Relaxed structures: Im-3m Na(110) on R-3c Zr3O(0001)

7 cells of Na(110) on 3 of Zr3O(0001), with [1-10] along [1-210]; the film is strained by +0.1% and −4.6% in the plane and +1.2% along its normal. The learned potential PET-MAD placed the film on the substrate, for up to three pairs of terminations. DFT then relaxed up to 6 Å on each side of the interface, with the rest of the substrate held and the rest of the film rigid, and the same atoms of each slab alone.

The interface (Na28O15Zr45), relaxed in r2SCAN+rVV10:
88
Lattice="5.6436 0 0 -2.8218 14.6626 0 0 0 38.4" pbc="T T F"
O 2.824 1.625 7.664
O 0.002 6.513 7.664
O 2.824 11.4 7.664
Zr 3.704 0.042 8.668
Zr 1.01 1.647 8.673
Zr 3.751 3.182 8.675
Zr 0.882 4.929 8.668
Zr 3.832 6.535 8.673
Zr 0.929 8.069 8.675
Zr 3.704 9.817 8.668
Zr 1.01 11.422 8.673
Zr -1.893 12.957 8.675
O 0.004 3.254 9.946
O 2.826 8.141 9.946
O 0.004 13.029 9.946
Zr 4.755 1.625 11.193
Zr 1.851 3.298 11.199
Zr 4.678 4.83 11.195
Zr 1.934 6.513 11.193
Zr -0.97 8.185 11.199
Zr 1.856 9.717 11.195
Zr -0.888 11.4 11.193
Zr 1.851 13.073 11.199
Zr -0.966 14.605 11.195
O 0 0 12.479
O 2.822 4.888 12.479
O 0 9.775 12.479
Zr 3.785 0.039 13.774
Zr 0.963 1.591 13.774
Zr 3.718 3.258 13.774
Zr 0.963 4.926 13.774
Zr 3.785 6.478 13.774
Zr 0.896 8.146 13.774
Zr -1.859 9.814 13.774
Zr 0.963 11.366 13.774
Zr -1.926 13.033 13.774
O 2.836 1.631 15.086
O -0.01 6.519 15.081
O 2.82 11.403 15.078
Zr 1.959 0.005 16.378
Zr 4.701 1.677 16.389
Zr 1.881 3.214 16.378
Zr -0.868 4.887 16.387
Zr 1.839 6.58 16.366
Zr -0.988 8.1 16.378
Zr 1.923 9.775 16.365
Zr -0.979 11.453 16.375
Zr 1.847 12.97 16.378
O 2.789 8.148 17.649
O 0.04 3.257 17.661
O 0 13.035 17.652
Zr 1.025 1.635 18.895
Zr 3.815 3.264 18.899
Zr 0.983 4.892 18.879
Zr 3.717 6.504 18.867
Zr 0.878 8.151 18.871
Zr 3.694 9.787 18.884
Zr 0.893 11.382 18.88
Zr -1.891 13.05 18.865
Zr 0.999 14.644 18.882
Na 5.03 1.593 21.855
Na 2.239 3.656 21.871
Na -0.47 5.779 21.866
Na 2.437 7.875 21.852
Na -0.368 9.953 21.877
Na 2.381 12.058 21.861
Na -0.557 14.183 21.853
Na 2.342 1.586 24.942
Na -0.478 3.681 24.935
Na 2.36 5.778 24.926
Na -0.451 7.871 24.941
Na 2.37 9.966 24.933
Na -0.46 12.063 24.933
Na 2.353 14.161 24.927
Na 5.187 1.589 28.029
Na 2.365 3.683 28.029
Na -0.457 5.778 28.029
Na 2.365 7.873 28.029
Na -0.457 9.967 28.029
Na 2.365 12.062 28.029
Na -0.457 14.157 28.029
Na 2.372 1.589 30.96
Na -0.45 3.683 30.96
Na 2.372 5.778 30.96
Na -0.45 7.872 30.96
Na 2.372 9.967 30.96
Na -0.45 12.062 30.96
Na 2.372 14.156 30.96

The strained slab of Im-3m Na(110) alone (Na28), relaxed in r2SCAN+rVV10:
28
Lattice="5.6436 0 0 -2.8218 14.6626 0 0 0 22.4" pbc="T T F"
Na 5.196 1.586 6.792
Na 2.375 3.685 6.801
Na -0.457 5.778 6.796
Na 2.372 7.874 6.794
Na -0.449 9.969 6.804
Na 2.37 12.06 6.794
Na -0.445 14.155 6.804
Na 2.371 1.591 9.717
Na -0.451 3.682 9.71
Na 2.367 5.779 9.715
Na -0.459 7.87 9.72
Na 2.364 9.968 9.718
Na -0.455 12.065 9.719
Na 2.369 14.159 9.713
Na 5.193 1.591 12.677
Na 2.371 3.685 12.677
Na -0.451 5.78 12.677
Na 2.371 7.875 12.677
Na -0.451 9.969 12.677
Na 2.371 12.064 12.677
Na -0.451 14.159 12.677
Na 2.378 1.591 15.608
Na -0.444 3.685 15.608
Na 2.378 5.78 15.608
Na -0.444 7.874 15.608
Na 2.378 9.969 15.608
Na -0.444 12.064 15.608
Na 2.378 14.158 15.608

The interface (Na28O15Zr45), relaxed in r2SCAN+rVV10:
88
Lattice="5.6436 0 0 -2.8218 14.6626 0 0 0 35.84" pbc="T T F"
Zr 0.948 1.639 6.919
Zr 3.787 3.268 6.914
Zr 0.932 4.859 6.912
Zr 3.769 6.527 6.919
Zr 0.965 8.156 6.914
Zr 3.754 9.747 6.912
Zr 0.948 11.414 6.919
Zr -1.857 13.043 6.914
Zr 0.933 14.635 6.912
O 0.003 3.255 8.21
O 2.825 8.142 8.21
O 0.003 13.03 8.21
Zr 4.754 1.628 9.442
Zr 1.932 6.515 9.442
Zr -0.89 11.403 9.442
Zr 1.849 3.297 9.455
Zr 4.682 4.829 9.453
Zr -0.972 8.185 9.455
Zr 1.86 9.716 9.453
Zr 1.849 13.072 9.455
Zr -0.962 14.604 9.453
O 5.641 0.003 10.732
O 2.82 4.89 10.732
O -0.002 9.778 10.732
Zr 3.785 0.039 12.031
Zr 0.963 1.591 12.031
Zr 3.718 3.258 12.031
Zr 0.963 4.926 12.031
Zr 3.785 6.478 12.031
Zr 0.896 8.146 12.031
Zr -1.859 9.814 12.031
Zr 0.963 11.366 12.031
Zr -1.926 13.033 12.031
O 2.826 1.628 13.341
O -0.009 6.517 13.327
O 2.83 11.409 13.338
Zr 4.691 1.669 14.647
Zr 1.865 3.226 14.636
Zr -0.899 4.89 14.64
Zr 1.845 6.549 14.618
Zr -0.983 8.109 14.622
Zr 1.917 9.782 14.62
Zr -0.953 11.446 14.649
Zr 1.95 0.007 14.664
Zr 1.881 12.993 14.657
O 0.004 3.257 15.904
O 2.791 8.15 15.872
O 0.033 13.036 15.921
Zr 0.986 4.859 17.146
Zr 3.643 6.495 17.126
Zr 0.893 8.203 17.104
Zr -1.846 9.734 17.136
Zr 0.913 1.61 17.162
Zr 3.769 3.348 17.166
Zr 0.884 11.348 17.17
Zr -1.823 13.123 17.188
Zr 1.064 14.621 17.185
O 2.814 4.898 18.224
O -0.019 9.765 18.215
O 0.059 0.002 18.355
Na 1.887 0.031 20.048
Na 4.833 1.831 20.051
Na -0.716 6.158 20.131
Na 2.083 8.578 20.13
Na -0.792 10.766 20.138
Na 2.002 12.86 20.056
Na 2.035 3.927 20.152
Na -0.689 4.134 23.122
Na 2.125 6.295 23.101
Na -0.701 8.418 23.108
Na 2.129 10.57 23.132
Na 4.944 0.023 23.248
Na 2.127 2.051 23.167
Na -0.697 12.656 23.155
Na 2.138 0.023 26.254
Na 4.96 2.117 26.254
Na 2.138 4.212 26.254
Na -0.684 6.307 26.254
Na 2.138 8.401 26.254
Na -0.684 10.496 26.254
Na 2.138 12.591 26.254
Na 4.967 0.022 29.185
Na 2.145 2.117 29.185
Na -0.677 4.212 29.185
Na 2.145 6.306 29.185
Na -0.677 8.401 29.185
Na 2.145 10.496 29.185
Na -0.677 12.59 29.185
